Relaxed structures from a DFT study of W (Im-3m); in compression along [100]

They can include metastable forms, forms that only their symmetry keeps from distorting, and reference structures, such as a clean host or a free molecule. Many lattices were held, and may come from another functional.

The crystal (W), relaxed in r2SCAN with its compressive strain held at 0.8% and its other strains free:
{"group": "I4/mmm", "cell": {"a": 3.174, "c": 3.142}, "sites": [["W", "2a", 0, 0, 0]]}

The crystal (W), relaxed in r2SCAN with its compressive strain held at 2% and its other strains free:
{"group": "I4/mmm", "cell": {"a": 3.184, "c": 3.104}, "sites": [["W", "2a", 0, 0, 0]]}

The crystal (W), relaxed in r2SCAN with its compressive strain held at 4% and its other strains free:
{"group": "I4/mmm", "cell": {"a": 3.202, "c": 3.04}, "sites": [["W", "2a", 0, 0, 0]]}

The crystal (W), relaxed in r2SCAN with its compressive strain held at 6% and its other strains free:
{"group": "I4/mmm", "cell": {"a": 3.223, "c": 2.977}, "sites": [["W", "2a", 0, 0, 0]]}

The crystal (W), relaxed in r2SCAN with its compressive strain held at 8% and its other strains free:
{"group": "I4/mmm", "cell": {"a": 3.245, "c": 2.914}, "sites": [["W", "2a", 0, 0, 0]]}

The crystal (W), relaxed in r2SCAN with its compressive strain held at 10% and its other strains free:
{"group": "I4/mmm", "cell": {"a": 3.275, "c": 2.85}, "sites": [["W", "2a", 0, 0, 0]]}

The crystal (W), relaxed in r2SCAN with its compressive strain held at 12% and its other strains free:
{"group": "I4/mmm", "cell": {"a": 3.318, "c": 2.787}, "sites": [["W", "2a", 0, 0, 0]]}

The crystal (W), relaxed in r2SCAN with its compressive strain held at 14% and its other strains free:
{"group": "I4/mmm", "cell": {"a": 3.392, "c": 2.724}, "sites": [["W", "2a", 0, 0, 0]]}

The crystal (W), relaxed in r2SCAN with its compressive strain held at 10.92% and its other strains free:
{"group": "I4/mmm", "cell": {"a": 3.293, "c": 2.821}, "sites": [["W", "2a", 0, 0, 0]]}

The crystal (W), relaxed in PBEsol with its compressive strain held at 0.8% and its other strains free:
{"group": "I4/mmm", "cell": {"a": 3.16, "c": 3.128}, "sites": [["W", "2a", 0, 0, 0]]}

The crystal (W), relaxed in PBEsol with its compressive strain held at 2% and its other strains free:
{"group": "I4/mmm", "cell": {"a": 3.171, "c": 3.09}, "sites": [["W", "2a", 0, 0, 0]]}

The crystal (W), relaxed in PBEsol with its compressive strain held at 4% and its other strains free:
{"group": "I4/mmm", "cell": {"a": 3.191, "c": 3.027}, "sites": [["W", "2a", 0, 0, 0]]}

The crystal (W), relaxed in PBEsol with its compressive strain held at 6% and its other strains free:
{"group": "I4/mmm", "cell": {"a": 3.211, "c": 2.964}, "sites": [["W", "2a", 0, 0, 0]]}

The crystal (W), relaxed in PBEsol with its compressive strain held at 8% and its other strains free:
{"group": "I4/mmm", "cell": {"a": 3.235, "c": 2.901}, "sites": [["W", "2a", 0, 0, 0]]}

The crystal (W), relaxed in PBEsol with its compressive strain held at 10% and its other strains free:
{"group": "I4/mmm", "cell": {"a": 3.266, "c": 2.838}, "sites": [["W", "2a", 0, 0, 0]]}

The crystal (W), relaxed in PBEsol with its compressive strain held at 12% and its other strains free:
{"group": "I4/mmm", "cell": {"a": 3.31, "c": 2.775}, "sites": [["W", "2a", 0, 0, 0]]}

The crystal (W), relaxed in PBEsol with its compressive strain held at 14% and its other strains free:
{"group": "I4/mmm", "cell": {"a": 3.376, "c": 2.712}, "sites": [["W", "2a", 0, 0, 0]]}

The crystal (W), relaxed in PBEsol with its compressive strain held at 13% and its other strains free:
{"group": "I4/mmm", "cell": {"a": 3.343, "c": 2.744}, "sites": [["W", "2a", 0, 0, 0]]}

The crystal (W), relaxed in PBEsol with its compressive strain held at 12.5% and its other strains free:
{"group": "I4/mmm", "cell": {"a": 3.325, "c": 2.759}, "sites": [["W", "2a", 0, 0, 0]]}

The crystal (W), relaxed in PBEsol with its compressive strain held at 12.25% and its other strains free:
{"group": "I4/mmm", "cell": {"a": 3.319, "c": 2.767}, "sites": [["W", "2a", 0, 0, 0]]}

The crystal (W), relaxed in PBEsol with its compressive strain held at 11.01% and its other strains free:
{"group": "I4/mmm", "cell": {"a": 3.287, "c": 2.806}, "sites": [["W", "2a", 0, 0, 0]]}

The crystal (W), relaxed in RPBE with its compressive strain held at 0.8% and its other strains free:
{"group": "I4/mmm", "cell": {"a": 3.203, "c": 3.17}, "sites": [["W", "2a", 0, 0, 0]]}

The crystal (W), relaxed in RPBE with its compressive strain held at 2% and its other strains free:
{"group": "I4/mmm", "cell": {"a": 3.213, "c": 3.132}, "sites": [["W", "2a", 0, 0, 0]]}

The crystal (W), relaxed in RPBE with its compressive strain held at 4% and its other strains free:
{"group": "I4/mmm", "cell": {"a": 3.233, "c": 3.068}, "sites": [["W", "2a", 0, 0, 0]]}

The crystal (W), relaxed in RPBE with its compressive strain held at 6% and its other strains free:
{"group": "I4/mmm", "cell": {"a": 3.254, "c": 3.004}, "sites": [["W", "2a", 0, 0, 0]]}

The crystal (W), relaxed in RPBE with its compressive strain held at 8% and its other strains free:
{"group": "I4/mmm", "cell": {"a": 3.277, "c": 2.94}, "sites": [["W", "2a", 0, 0, 0]]}

The crystal (W), relaxed in RPBE with its compressive strain held at 10% and its other strains free:
{"group": "I4/mmm", "cell": {"a": 3.308, "c": 2.876}, "sites": [["W", "2a", 0, 0, 0]]}

The crystal (W), relaxed in RPBE with its compressive strain held at 12% and its other strains free:
{"group": "I4/mmm", "cell": {"a": 3.354, "c": 2.812}, "sites": [["W", "2a", 0, 0, 0]]}

The crystal (W), relaxed in RPBE with its compressive strain held at 14% and its other strains free:
{"group": "I4/mmm", "cell": {"a": 3.423, "c": 2.748}, "sites": [["W", "2a", 0, 0, 0]]}

The crystal (W), relaxed in RPBE with its compressive strain held at 10.88% and its other strains free:
{"group": "I4/mmm", "cell": {"a": 3.327, "c": 2.848}, "sites": [["W", "2a", 0, 0, 0]]}
